Relaxed structures from a DFT study of an adlayer of NH on Al-terminated Al3Ta(110)

They can include metastable forms and reference structures, such as a clean host or a free molecule. Learned potentials proposed many of the starting structures, and made any amorphous part.

A slab (Al66HNTa18), relaxed in rev-vdW-DF2 with the first 48 atoms held:
86
Lattice="10.8783 0 0 -2.7196 12.8247 0 0 0 25" pbc="T T F"
Al 1.36 2.138 6
Al 4.079 2.138 6
Al 6.799 2.138 6
Al 9.518 2.138 6
Al -1.36 6.412 6
Al 1.36 6.412 6
Al 4.079 6.412 6
Al 6.799 6.412 6
Al -1.36 10.687 6
Al 1.36 10.687 6
Al 4.079 10.687 6
Al 6.799 10.687 6
Al 0 0 7.36
Ta 2.72 0 7.36
Al 5.439 0 7.36
Ta 8.159 0 7.36
Ta 0 4.275 7.36
Al 2.72 4.275 7.36
Ta 5.439 4.275 7.36
Al 8.159 4.275 7.36
Al 0 8.55 7.36
Ta 2.72 8.55 7.36
Al 5.439 8.55 7.36
Ta 8.159 8.55 7.36
Al 1.36 2.138 8.72
Al 4.079 2.138 8.72
Al 6.799 2.138 8.72
Al 9.518 2.138 8.72
Al -1.36 6.412 8.72
Al 1.36 6.412 8.72
Al 4.079 6.412 8.72
Al 6.799 6.412 8.72
Al -1.36 10.687 8.72
Al 1.36 10.687 8.72
Al 4.079 10.687 8.72
Al 6.799 10.687 8.72
Ta 0 0 10.079
Al 2.72 0 10.079
Ta 5.439 0 10.079
Al 8.159 0 10.079
Al 0 4.275 10.079
Ta 2.72 4.275 10.079
Al 5.439 4.275 10.079
Ta 8.159 4.275 10.079
Ta 0 8.55 10.079
Al 2.72 8.55 10.079
Ta 5.439 8.55 10.079
Al 8.159 8.55 10.079
Al 1.354 2.14 11.413
Al 4.085 2.14 11.414
Al 6.806 2.132 11.443
Al 9.509 2.132 11.445
Al -1.357 6.417 11.409
Al 1.361 6.417 11.411
Al 4.077 6.415 11.409
Al 6.797 6.415 11.409
Al -1.36 10.684 11.409
Al 1.36 10.685 11.407
Al 4.08 10.695 11.414
Al 6.797 10.695 11.415
Ta 8.157 0.031 12.85
Ta -0.001 4.286 12.781
Ta 5.439 4.289 12.78
Ta 8.154 8.546 12.793
Ta 2.721 8.555 12.784
Ta -0.003 12.803 12.769
Al 8.158 4.3 12.934
Al 0.019 0.007 12.989
Al 5.416 0.008 12.99
Al 2.718 4.279 13.002
Al 0 8.552 12.998
Al 5.436 8.559 13.004
Al 1.358 6.415 14.046
Al 4.076 6.419 14.044
Al -1.363 10.683 14.047
Al 1.359 10.686 14.045
Al 1.402 2.123 14.055
Al 4.032 2.124 14.055
Al 6.644 2.202 14.104
Al 9.668 2.201 14.105
Al -1.353 6.419 14.058
Al 6.79 6.422 14.054
Al 4.074 10.689 14.055
Al 6.799 10.687 14.057
N 8.156 1.384 14.807
H 8.153 0.827 15.662

A slab (Al66HNTa18), relaxed in rev-vdW-DF2 with the first 48 atoms held:
86
Lattice="10.8783 0 0 -2.7196 12.8247 0 0 0 25" pbc="T T F"
Al 1.36 2.138 6
Al 4.079 2.138 6
Al 6.799 2.138 6
Al 9.518 2.138 6
Al -1.36 6.412 6
Al 1.36 6.412 6
Al 4.079 6.412 6
Al 6.799 6.412 6
Al -1.36 10.687 6
Al 1.36 10.687 6
Al 4.079 10.687 6
Al 6.799 10.687 6
Al 0 0 7.36
Ta 2.72 0 7.36
Al 5.439 0 7.36
Ta 8.159 0 7.36
Ta 0 4.275 7.36
Al 2.72 4.275 7.36
Ta 5.439 4.275 7.36
Al 8.159 4.275 7.36
Al 0 8.55 7.36
Ta 2.72 8.55 7.36
Al 5.439 8.55 7.36
Ta 8.159 8.55 7.36
Al 1.36 2.138 8.72
Al 4.079 2.138 8.72
Al 6.799 2.138 8.72
Al 9.518 2.138 8.72
Al -1.36 6.412 8.72
Al 1.36 6.412 8.72
Al 4.079 6.412 8.72
Al 6.799 6.412 8.72
Al -1.36 10.687 8.72
Al 1.36 10.687 8.72
Al 4.079 10.687 8.72
Al 6.799 10.687 8.72
Ta 0 0 10.079
Al 2.72 0 10.079
Ta 5.439 0 10.079
Al 8.159 0 10.079
Al 0 4.275 10.079
Ta 2.72 4.275 10.079
Al 5.439 4.275 10.079
Ta 8.159 4.275 10.079
Ta 0 8.55 10.079
Al 2.72 8.55 10.079
Ta 5.439 8.55 10.079
Al 8.159 8.55 10.079
Al 1.359 2.142 11.407
Al 4.08 2.138 11.406
Al 6.801 2.143 11.407
Al 9.517 2.148 11.408
Al -1.359 6.426 11.404
Al 1.359 6.425 11.405
Al 4.082 6.41 11.406
Al 6.796 6.411 11.407
Al 4.077 10.686 11.415
Al 6.801 10.686 11.415
Al -1.353 10.663 11.464
Al 1.353 10.664 11.462
Ta 2.719 0.031 12.743
Ta 8.16 0.019 12.787
Ta -0.004 4.297 12.796
Ta 5.442 4.271 12.79
Ta 2.754 8.533 12.761
Ta 8.124 8.529 12.761
Al -0.004 0.041 12.986
Al 5.443 0.038 12.978
Al 2.721 4.281 12.985
Al 8.158 4.281 12.98
Al 5.438 8.553 13.009
Al 0.001 8.652 13.25
Al 1.366 2.148 14.047
Al 4.066 2.142 14.043
Al 6.8 2.145 14.049
Al 1.373 6.428 14.033
Al 4.086 6.414 14.04
Al 6.788 6.412 14.041
Al 9.509 6.426 14.035
Al 9.524 2.152 14.051
Al 4.105 10.672 14.057
Al 6.776 10.673 14.058
Al -1.446 10.793 14.157
Al 1.444 10.794 14.156
N -0.001 9.921 14.935
H -0.001 9.268 15.723

A slab (Al66H3N3Ta18), relaxed in rev-vdW-DF2 with the first 48 atoms held:
90
Lattice="10.8783 0 0 -2.7196 12.8247 0 0 0 25" pbc="T T F"
Al 1.36 2.138 6
Al 4.079 2.138 6
Al 6.799 2.138 6
Al 9.518 2.138 6
Al -1.36 6.412 6
Al 1.36 6.412 6
Al 4.079 6.412 6
Al 6.799 6.412 6
Al -1.36 10.687 6
Al 1.36 10.687 6
Al 4.079 10.687 6
Al 6.799 10.687 6
Al 0 0 7.36
Ta 2.72 0 7.36
Al 5.439 0 7.36
Ta 8.159 0 7.36
Ta 0 4.275 7.36
Al 2.72 4.275 7.36
Ta 5.439 4.275 7.36
Al 8.159 4.275 7.36
Al 0 8.55 7.36
Ta 2.72 8.55 7.36
Al 5.439 8.55 7.36
Ta 8.159 8.55 7.36
Al 1.36 2.138 8.72
Al 4.079 2.138 8.72
Al 6.799 2.138 8.72
Al 9.518 2.138 8.72
Al -1.36 6.412 8.72
Al 1.36 6.412 8.72
Al 4.079 6.412 8.72
Al 6.799 6.412 8.72
Al -1.36 10.687 8.72
Al 1.36 10.687 8.72
Al 4.079 10.687 8.72
Al 6.799 10.687 8.72
Ta 0 0 10.079
Al 2.72 0 10.079
Ta 5.439 0 10.079
Al 8.159 0 10.079
Al 0 4.275 10.079
Ta 2.72 4.275 10.079
Al 5.439 4.275 10.079
Ta 8.159 4.275 10.079
Ta 0 8.55 10.079
Al 2.72 8.55 10.079
Ta 5.439 8.55 10.079
Al 8.159 8.55 10.079
Al 1.352 2.14 11.417
Al 4.083 2.13 11.41
Al 6.806 2.132 11.434
Al 9.511 2.143 11.443
Al -1.352 6.407 11.437
Al 1.351 6.407 11.438
Al 4.073 6.416 11.409
Al 6.802 6.415 11.409
Al -1.351 10.694 11.439
Al 1.353 10.697 11.437
Al 4.076 10.695 11.411
Al 6.801 10.693 11.412
Ta 8.159 0.052 12.826
Ta 0.003 4.314 12.839
Ta 5.434 4.262 12.759
Ta 2.72 8.555 12.766
Ta 8.156 8.552 12.771
Ta -0.006 12.78 12.83
Al 8.138 4.3 12.924
Al -0.001 8.551 12.876
Al 5.437 0.002 12.958
Al 10.876 0.006 12.961
Al 2.738 4.28 12.98
Al 5.437 8.554 12.996
Al 4.12 6.4 14.043
Al 1.398 2.127 14.067
Al 4.032 2.126 14.056
Al 6.648 2.205 14.097
Al 9.657 2.196 14.102
Al 6.748 6.405 14.061
Al 1.513 6.465 14.099
Al 9.355 6.487 14.117
Al -1.522 10.627 14.105
Al 1.516 10.622 14.109
Al 4.119 10.698 14.054
Al 6.752 10.705 14.055
N 8.148 1.375 14.807
N -0.008 5.678 14.814
N -0.002 11.429 14.803
H 8.139 0.81 15.656
H -0.012 5.135 15.677
H -0.002 11.988 15.657

A slab (Al66H3N3Ta18), relaxed in rev-vdW-DF2 with the first 48 atoms held:
90
Lattice="10.8783 0 0 -2.7196 12.8247 0 0 0 25" pbc="T T F"
Al 1.36 2.138 6
Al 4.079 2.138 6
Al 6.799 2.138 6
Al 9.518 2.138 6
Al -1.36 6.412 6
Al 1.36 6.412 6
Al 4.079 6.412 6
Al 6.799 6.412 6
Al -1.36 10.687 6
Al 1.36 10.687 6
Al 4.079 10.687 6
Al 6.799 10.687 6
Al 0 0 7.36
Ta 2.72 0 7.36
Al 5.439 0 7.36
Ta 8.159 0 7.36
Ta 0 4.275 7.36
Al 2.72 4.275 7.36
Ta 5.439 4.275 7.36
Al 8.159 4.275 7.36
Al 0 8.55 7.36
Ta 2.72 8.55 7.36
Al 5.439 8.55 7.36
Ta 8.159 8.55 7.36
Al 1.36 2.138 8.72
Al 4.079 2.138 8.72
Al 6.799 2.138 8.72
Al 9.518 2.138 8.72
Al -1.36 6.412 8.72
Al 1.36 6.412 8.72
Al 4.079 6.412 8.72
Al 6.799 6.412 8.72
Al -1.36 10.687 8.72
Al 1.36 10.687 8.72
Al 4.079 10.687 8.72
Al 6.799 10.687 8.72
Ta 0 0 10.079
Al 2.72 0 10.079
Ta 5.439 0 10.079
Al 8.159 0 10.079
Al 0 4.275 10.079
Ta 2.72 4.275 10.079
Al 5.439 4.275 10.079
Ta 8.159 4.275 10.079
Ta 0 8.55 10.079
Al 2.72 8.55 10.079
Ta 5.439 8.55 10.079
Al 8.159 8.55 10.079
Al 1.354 2.131 11.41
Al 4.085 2.139 11.415
Al 6.804 2.142 11.441
Al 9.508 2.132 11.438
Al 1.369 6.414 11.41
Al 4.088 6.407 11.438
Al 6.789 6.407 11.439
Al 9.512 6.413 11.408
Al -1.35 10.695 11.438
Al 1.351 10.695 11.437
Al 4.072 10.697 11.411
Al 6.805 10.699 11.414
Ta 8.155 0.051 12.834
Ta 0.001 4.265 12.764
Ta 5.433 4.312 12.835
Ta 2.722 8.556 12.771
Ta 8.156 8.551 12.777
Ta 0.003 12.782 12.828
Al 8.176 4.304 12.926
Al 0 8.528 12.932
Al 5.438 8.575 12.934
Al 5.438 0.003 12.966
Al 10.877 -0.001 12.959
Al 2.698 4.285 12.981
Al 1.402 2.125 14.054
Al 4.037 2.128 14.059
Al 6.654 2.2 14.101
Al 9.668 2.204 14.099
Al -1.315 6.399 14.074
Al 1.317 6.393 14.058
Al 3.931 6.469 14.087
Al 6.95 6.489 14.107
Al -1.512 10.623 14.097
Al 1.511 10.624 14.096
Al 4.119 10.703 14.064
Al 6.76 10.703 14.07
N 8.164 1.378 14.806
N 5.443 5.665 14.806
N -0.001 11.444 14.795
H -0.001 12.004 15.647
H 8.17 0.812 15.654
H 5.444 5.121 15.668

A slab (Al66H3N3Ta18), relaxed in rev-vdW-DF2 with the first 48 atoms held:
90
Lattice="10.8783 0 0 -2.7196 12.8247 0 0 0 25" pbc="T T F"
Al 1.36 2.138 6
Al 4.079 2.138 6
Al 6.799 2.138 6
Al 9.518 2.138 6
Al -1.36 6.412 6
Al 1.36 6.412 6
Al 4.079 6.412 6
Al 6.799 6.412 6
Al -1.36 10.687 6
Al 1.36 10.687 6
Al 4.079 10.687 6
Al 6.799 10.687 6
Al 0 0 7.36
Ta 2.72 0 7.36
Al 5.439 0 7.36
Ta 8.159 0 7.36
Ta 0 4.275 7.36
Al 2.72 4.275 7.36
Ta 5.439 4.275 7.36
Al 8.159 4.275 7.36
Al 0 8.55 7.36
Ta 2.72 8.55 7.36
Al 5.439 8.55 7.36
Ta 8.159 8.55 7.36
Al 1.36 2.138 8.72
Al 4.079 2.138 8.72
Al 6.799 2.138 8.72
Al 9.518 2.138 8.72
Al -1.36 6.412 8.72
Al 1.36 6.412 8.72
Al 4.079 6.412 8.72
Al 6.799 6.412 8.72
Al -1.36 10.687 8.72
Al 1.36 10.687 8.72
Al 4.079 10.687 8.72
Al 6.799 10.687 8.72
Ta 0 0 10.079
Al 2.72 0 10.079
Ta 5.439 0 10.079
Al 8.159 0 10.079
Al 0 4.275 10.079
Ta 2.72 4.275 10.079
Al 5.439 4.275 10.079
Ta 8.159 4.275 10.079
Ta 0 8.55 10.079
Al 2.72 8.55 10.079
Ta 5.439 8.55 10.079
Al 8.159 8.55 10.079
Al 4.085 2.141 11.409
Al 6.809 2.137 11.436
Al 9.513 2.146 11.443
Al 1.349 2.15 11.414
Al -1.349 6.411 11.436
Al 1.354 6.421 11.443
Al 4.069 6.425 11.414
Al 6.805 6.416 11.409
Al -1.354 10.691 11.409
Al 1.371 10.687 11.435
Al 4.074 10.696 11.443
Al 6.788 10.7 11.414
Ta 8.162 0.047 12.836
Ta 0.003 4.321 12.836
Ta 5.436 4.271 12.764
Ta 8.155 8.546 12.764
Ta 2.723 8.596 12.836
Ta -0.003 12.821 12.764
Al 5.422 0.029 12.921
Al 8.141 4.304 12.921
Al -0.018 8.579 12.921
Al 0.019 0.017 12.977
Al 2.738 4.292 12.977
Al 5.458 8.567 12.978
Al 1.399 2.132 14.057
Al 4.028 2.134 14.062
Al 6.647 2.213 14.108
Al 9.655 2.189 14.096
Al 4.119 6.407 14.056
Al 6.748 6.409 14.062
Al 1.497 6.463 14.096
Al 9.367 6.489 14.108
Al -1.411 10.685 14.062
Al 4.216 10.739 14.096
Al 6.839 10.682 14.056
Al 1.208 10.762 14.107
N 8.145 1.383 14.818
N -0.014 5.657 14.819
N 2.706 9.932 14.818
H 8.136 0.832 15.677
H -0.022 5.107 15.678
H 2.697 9.381 15.676

A slab (Al66H3N3Ta18), relaxed in rev-vdW-DF2 with the first 48 atoms held:
90
Lattice="10.8783 0 0 -2.7196 12.8247 0 0 0 25" pbc="T T F"
Al 1.36 2.138 6
Al 4.079 2.138 6
Al 6.799 2.138 6
Al 9.518 2.138 6
Al -1.36 6.412 6
Al 1.36 6.412 6
Al 4.079 6.412 6
Al 6.799 6.412 6
Al -1.36 10.687 6
Al 1.36 10.687 6
Al 4.079 10.687 6
Al 6.799 10.687 6
Al 0 0 7.36
Ta 2.72 0 7.36
Al 5.439 0 7.36
Ta 8.159 0 7.36
Ta 0 4.275 7.36
Al 2.72 4.275 7.36
Ta 5.439 4.275 7.36
Al 8.159 4.275 7.36
Al 0 8.55 7.36
Ta 2.72 8.55 7.36
Al 5.439 8.55 7.36
Ta 8.159 8.55 7.36
Al 1.36 2.138 8.72
Al 4.079 2.138 8.72
Al 6.799 2.138 8.72
Al 9.518 2.138 8.72
Al -1.36 6.412 8.72
Al 1.36 6.412 8.72
Al 4.079 6.412 8.72
Al 6.799 6.412 8.72
Al -1.36 10.687 8.72
Al 1.36 10.687 8.72
Al 4.079 10.687 8.72
Al 6.799 10.687 8.72
Ta 0 0 10.079
Al 2.72 0 10.079
Ta 5.439 0 10.079
Al 8.159 0 10.079
Al 0 4.275 10.079
Ta 2.72 4.275 10.079
Al 5.439 4.275 10.079
Ta 8.159 4.275 10.079
Ta 0 8.55 10.079
Al 2.72 8.55 10.079
Ta 5.439 8.55 10.079
Al 8.159 8.55 10.079
Al 1.359 2.137 11.414
Al 4.079 2.136 11.413
Al 6.797 2.146 11.406
Al 9.521 2.147 11.408
Al -1.358 6.402 11.435
Al 1.357 6.404 11.435
Al 4.085 6.407 11.435
Al 6.794 6.406 11.437
Al -1.349 10.702 11.439
Al 1.351 10.702 11.438
Al 4.074 10.693 11.409
Al 6.805 10.693 11.41
Ta 8.159 0.031 12.763
Ta 0.002 4.282 12.829
Ta 5.435 4.279 12.83
Ta 2.718 8.558 12.77
Ta 8.16 8.559 12.768
Ta 0.001 12.801 12.842
Al -0.001 8.551 12.878
Al 5.44 8.573 12.938
Al 5.461 -0.001 12.983
Al 10.857 0 12.983
Al 2.72 4.282 12.978
Al 8.158 4.29 12.973
Al 6.801 2.136 14.045
Al 9.517 2.136 14.047
Al 1.362 2.133 14.06
Al 4.075 2.132 14.056
Al 1.467 6.457 14.089
Al 3.984 6.461 14.083
Al 6.894 6.465 14.09
Al 9.41 6.46 14.093
Al -1.522 10.634 14.1
Al 1.522 10.635 14.1
Al 4.126 10.715 14.056
Al 6.752 10.716 14.057
N -0.001 5.617 14.82
N 5.439 5.597 14.817
N 0 11.431 14.8
H 5.438 5.039 15.669
H -0.002 5.06 15.673
H -0.001 11.984 15.658

A slab (Al66H6N6Ta18), relaxed in rev-vdW-DF2 with the first 48 atoms held:
96
Lattice="10.8783 0 0 -2.7196 12.8247 0 0 0 25" pbc="T T F"
Al 1.36 2.138 6
Al 4.079 2.138 6
Al 6.799 2.138 6
Al 9.518 2.138 6
Al -1.36 6.412 6
Al 1.36 6.412 6
Al 4.079 6.412 6
Al 6.799 6.412 6
Al -1.36 10.687 6
Al 1.36 10.687 6
Al 4.079 10.687 6
Al 6.799 10.687 6
Al 0 0 7.36
Ta 2.72 0 7.36
Al 5.439 0 7.36
Ta 8.159 0 7.36
Ta 0 4.275 7.36
Al 2.72 4.275 7.36
Ta 5.439 4.275 7.36
Al 8.159 4.275 7.36
Al 0 8.55 7.36
Ta 2.72 8.55 7.36
Al 5.439 8.55 7.36
Ta 8.159 8.55 7.36
Al 1.36 2.138 8.72
Al 4.079 2.138 8.72
Al 6.799 2.138 8.72
Al 9.518 2.138 8.72
Al -1.36 6.412 8.72
Al 1.36 6.412 8.72
Al 4.079 6.412 8.72
Al 6.799 6.412 8.72
Al -1.36 10.687 8.72
Al 1.36 10.687 8.72
Al 4.079 10.687 8.72
Al 6.799 10.687 8.72
Ta 0 0 10.079
Al 2.72 0 10.079
Ta 5.439 0 10.079
Al 8.159 0 10.079
Al 0 4.275 10.079
Ta 2.72 4.275 10.079
Al 5.439 4.275 10.079
Ta 8.159 4.275 10.079
Ta 0 8.55 10.079
Al 2.72 8.55 10.079
Ta 5.439 8.55 10.079
Al 8.159 8.55 10.079
Al 1.359 2.151 11.431
Al 4.081 2.151 11.431
Al 6.798 2.151 11.431
Al 9.52 2.151 11.431
Al -1.361 6.426 11.431
Al 1.362 6.426 11.431
Al 4.078 6.426 11.431
Al 6.801 6.426 11.431
Al -1.358 10.701 11.431
Al 1.358 10.701 11.431
Al 4.081 10.701 11.431
Al 6.798 10.701 11.431
Ta 2.719 0.044 12.815
Ta 8.158 0.045 12.815
Ta 0 4.319 12.815
Ta 5.439 4.319 12.815
Ta 2.719 8.595 12.815
Ta 8.158 8.594 12.815
Al -0.001 0.033 12.912
Al 5.439 0.033 12.912
Al 2.719 4.308 12.912
Al 8.158 4.308 12.912
Al -0.001 8.583 12.912
Al 5.439 8.583 12.912
Al 1.268 2.192 14.083
Al 4.17 2.192 14.082
Al 6.707 2.192 14.083
Al 9.609 2.192 14.082
Al 1.45 6.466 14.082
Al 3.988 6.467 14.083
Al 6.89 6.467 14.082
Al 9.427 6.466 14.083
Al -1.269 10.741 14.082
Al 1.268 10.742 14.083
Al 4.17 10.742 14.082
Al 6.707 10.741 14.083
N 2.719 1.33 14.835
N 8.158 1.33 14.835
N 0 5.605 14.835
N 5.439 5.605 14.835
N 2.719 9.88 14.834
N 8.159 9.88 14.835
H 2.719 0.775 15.688
H 8.158 0.775 15.688
H 0 5.05 15.688
H 5.439 5.05 15.688
H 2.719 9.325 15.688
H 8.159 9.325 15.688

A slab (Al66H6N6Ta18), relaxed in rev-vdW-DF2 with the first 48 atoms held:
96
Lattice="10.8783 0 0 -2.7196 12.8247 0 0 0 25" pbc="T T F"
Al 1.36 2.138 6
Al 4.079 2.138 6
Al 6.799 2.138 6
Al 9.518 2.138 6
Al -1.36 6.412 6
Al 1.36 6.412 6
Al 4.079 6.412 6
Al 6.799 6.412 6
Al -1.36 10.687 6
Al 1.36 10.687 6
Al 4.079 10.687 6
Al 6.799 10.687 6
Al 0 0 7.36
Ta 2.72 0 7.36
Al 5.439 0 7.36
Ta 8.159 0 7.36
Ta 0 4.275 7.36
Al 2.72 4.275 7.36
Ta 5.439 4.275 7.36
Al 8.159 4.275 7.36
Al 0 8.55 7.36
Ta 2.72 8.55 7.36
Al 5.439 8.55 7.36
Ta 8.159 8.55 7.36
Al 1.36 2.138 8.72
Al 4.079 2.138 8.72
Al 6.799 2.138 8.72
Al 9.518 2.138 8.72
Al -1.36 6.412 8.72
Al 1.36 6.412 8.72
Al 4.079 6.412 8.72
Al 6.799 6.412 8.72
Al -1.36 10.687 8.72
Al 1.36 10.687 8.72
Al 4.079 10.687 8.72
Al 6.799 10.687 8.72
Ta 0 0 10.079
Al 2.72 0 10.079
Ta 5.439 0 10.079
Al 8.159 0 10.079
Al 0 4.275 10.079
Ta 2.72 4.275 10.079
Al 5.439 4.275 10.079
Ta 8.159 4.275 10.079
Ta 0 8.55 10.079
Al 2.72 8.55 10.079
Ta 5.439 8.55 10.079
Al 8.159 8.55 10.079
Al 1.363 2.132 11.427
Al 4.082 2.135 11.431
Al 6.802 2.134 11.438
Al 9.514 2.13 11.433
Al -1.361 6.425 11.412
Al 1.375 6.427 11.427
Al 6.793 6.416 11.433
Al -1.37 10.688 11.431
Al 1.356 10.69 11.411
Al 4.087 10.701 11.434
Al 4.078 6.413 11.45
Al 6.797 10.706 11.461
Ta 0.013 4.276 12.742
Ta 2.718 0.034 12.801
Ta 5.452 4.306 12.826
Ta 2.718 8.525 12.799
Ta 8.156 8.591 12.801
Al 0.008 0.021 12.924
Al 5.412 0.015 12.949
Ta 8.139 0.009 12.93
Al 2.713 4.278 12.869
Al 8.19 4.313 12.902
Al -0.005 8.55 12.931
Al 5.442 8.54 12.858
Al 1.258 2.202 14.099
Al 4.17 2.167 14.081
Al 6.692 2.202 14.076
Al 9.632 2.241 14.089
Al -1.353 6.407 14.072
Al 1.179 6.36 14.083
Al 4.086 6.42 14.109
Al 6.989 6.47 14.099
Al 3.875 10.611 14.085
Al -1.196 10.74 14.084
Al 1.344 10.692 14.058
Al 6.824 10.671 14.108
N 2.706 1.335 14.83
N 8.172 1.424 14.844
N 5.545 5.625 14.869
N 2.618 7.204 14.857
N 8.27 9.862 14.876
N 5.333 11.385 14.877
H 2.7 0.769 15.677
H 8.188 0.943 15.743
H 5.553 5.091 15.736
H 2.599 7.75 15.717
H 8.292 9.301 15.727
H 5.319 11.848 15.787

A slab (Al66H6N6Ta18), relaxed in rev-vdW-DF2 with the first 48 atoms held:
96
Lattice="10.8783 0 0 -2.7196 12.8247 0 0 0 25" pbc="T T F"
Al 1.36 2.138 6
Al 4.079 2.138 6
Al 6.799 2.138 6
Al 9.518 2.138 6
Al -1.36 6.412 6
Al 1.36 6.412 6
Al 4.079 6.412 6
Al 6.799 6.412 6
Al -1.36 10.687 6
Al 1.36 10.687 6
Al 4.079 10.687 6
Al 6.799 10.687 6
Al 0 0 7.36
Ta 2.72 0 7.36
Al 5.439 0 7.36
Ta 8.159 0 7.36
Ta 0 4.275 7.36
Al 2.72 4.275 7.36
Ta 5.439 4.275 7.36
Al 8.159 4.275 7.36
Al 0 8.55 7.36
Ta 2.72 8.55 7.36
Al 5.439 8.55 7.36
Ta 8.159 8.55 7.36
Al 1.36 2.138 8.72
Al 4.079 2.138 8.72
Al 6.799 2.138 8.72
Al 9.518 2.138 8.72
Al -1.36 6.412 8.72
Al 1.36 6.412 8.72
Al 4.079 6.412 8.72
Al 6.799 6.412 8.72
Al -1.36 10.687 8.72
Al 1.36 10.687 8.72
Al 4.079 10.687 8.72
Al 6.799 10.687 8.72
Ta 0 0 10.079
Al 2.72 0 10.079
Ta 5.439 0 10.079
Al 8.159 0 10.079
Al 0 4.275 10.079
Ta 2.72 4.275 10.079
Al 5.439 4.275 10.079
Ta 8.159 4.275 10.079
Ta 0 8.55 10.079
Al 2.72 8.55 10.079
Ta 5.439 8.55 10.079
Al 8.159 8.55 10.079
Al 1.365 2.143 11.426
Al 4.079 2.148 11.433
Al 6.792 2.142 11.431
Al 9.515 2.137 11.425
Al 1.364 6.426 11.408
Al 4.088 6.423 11.434
Al 9.504 6.436 11.435
Al -1.358 10.687 11.434
Al 1.36 10.69 11.429
Al 4.082 10.696 11.432
Al 6.802 10.692 11.435
Al 6.802 6.433 11.459
Ta -0.011 4.279 12.741
Ta 2.718 0.032 12.812
Ta 8.16 0.037 12.813
Ta 5.428 4.315 12.822
Ta 2.728 8.598 12.799
Al 0.001 0.047 12.905
Al 5.439 0.031 12.92
Al 2.693 4.3 12.912
Al 8.162 4.268 12.858
Al 0.031 8.563 12.945
Al 5.431 8.573 12.916
Ta 8.175 8.567 12.929
Al 1.265 2.203 14.08
Al 4.166 2.188 14.089
Al 6.688 2.179 14.091
Al 9.624 2.203 14.088
Al -1.151 6.319 14.088
Al 1.371 6.414 14.064
Al 6.768 6.403 14.096
Al 3.906 6.479 14.09
Al 1.287 10.732 14.073
Al 4.169 10.75 14.091
Al -1.248 10.753 14.071
Al 6.696 10.774 14.086
N 2.709 1.33 14.827
N 8.164 1.355 14.828
N 2.73 9.868 14.834
N 5.322 5.602 14.877
N 8.267 7.104 14.861
N 8.159 9.97 14.856
H 2.7 0.779 15.683
H 8.172 0.804 15.684
H 5.308 5.06 15.74
H 2.73 9.297 15.678
H 8.279 7.56 15.775
H 8.155 9.487 15.754

A slab (Al66H6N6Ta18), relaxed in rev-vdW-DF2 with the first 48 atoms held:
96
Lattice="10.8783 0 0 -2.7196 12.8247 0 0 0 25" pbc="T T F"
Al 1.36 2.138 6
Al 4.079 2.138 6
Al 6.799 2.138 6
Al 9.518 2.138 6
Al -1.36 6.412 6
Al 1.36 6.412 6
Al 4.079 6.412 6
Al 6.799 6.412 6
Al -1.36 10.687 6
Al 1.36 10.687 6
Al 4.079 10.687 6
Al 6.799 10.687 6
Al 0 0 7.36
Ta 2.72 0 7.36
Al 5.439 0 7.36
Ta 8.159 0 7.36
Ta 0 4.275 7.36
Al 2.72 4.275 7.36
Ta 5.439 4.275 7.36
Al 8.159 4.275 7.36
Al 0 8.55 7.36
Ta 2.72 8.55 7.36
Al 5.439 8.55 7.36
Ta 8.159 8.55 7.36
Al 1.36 2.138 8.72
Al 4.079 2.138 8.72
Al 6.799 2.138 8.72
Al 9.518 2.138 8.72
Al -1.36 6.412 8.72
Al 1.36 6.412 8.72
Al 4.079 6.412 8.72
Al 6.799 6.412 8.72
Al -1.36 10.687 8.72
Al 1.36 10.687 8.72
Al 4.079 10.687 8.72
Al 6.799 10.687 8.72
Ta 0 0 10.079
Al 2.72 0 10.079
Ta 5.439 0 10.079
Al 8.159 0 10.079
Al 0 4.275 10.079
Ta 2.72 4.275 10.079
Al 5.439 4.275 10.079
Ta 8.159 4.275 10.079
Ta 0 8.55 10.079
Al 2.72 8.55 10.079
Ta 5.439 8.55 10.079
Al 8.159 8.55 10.079
Al 1.361 2.132 11.434
Al 4.078 2.131 11.433
Al 6.801 2.132 11.435
Al 9.518 2.131 11.433
Al -1.355 6.409 11.425
Al 1.356 6.409 11.424
Al 4.084 6.41 11.425
Al 6.795 6.409 11.423
Al -1.353 10.71 11.431
Al 1.353 10.71 11.432
Al 4.086 10.71 11.431
Al 6.792 10.71 11.432
Ta -0.001 4.304 12.804
Ta 5.438 4.304 12.804
Ta 2.719 8.556 12.752
Ta 8.159 8.556 12.752
Ta 2.719 0.011 12.918
Ta 8.158 0.011 12.918
Al 2.719 4.317 12.908
Al 8.158 4.317 12.908
Al -0.001 8.54 12.859
Al 5.439 8.54 12.859
Al -0.001 0.004 12.966
Al 5.438 0.005 12.966
Al 1.259 2.213 14.076
Al 4.178 2.213 14.071
Al 6.698 2.214 14.077
Al 9.617 2.214 14.07
Al 1.463 6.473 14.079
Al 3.975 6.469 14.084
Al 6.903 6.472 14.079
Al 9.415 6.47 14.083
Al -1.473 10.612 14.075
Al 1.473 10.611 14.076
Al 3.966 10.612 14.075
Al 6.912 10.611 14.077
N 0.002 5.632 14.819
N 5.441 5.632 14.821
N 0 11.385 14.843
N 5.439 11.385 14.843
N 2.719 1.418 14.856
N 8.159 1.418 14.857
H 0.01 5.082 15.676
H 5.449 5.083 15.678
H -0.003 11.863 15.744
H 5.436 11.862 15.744
H 2.728 0.929 15.751
H 8.169 0.929 15.751
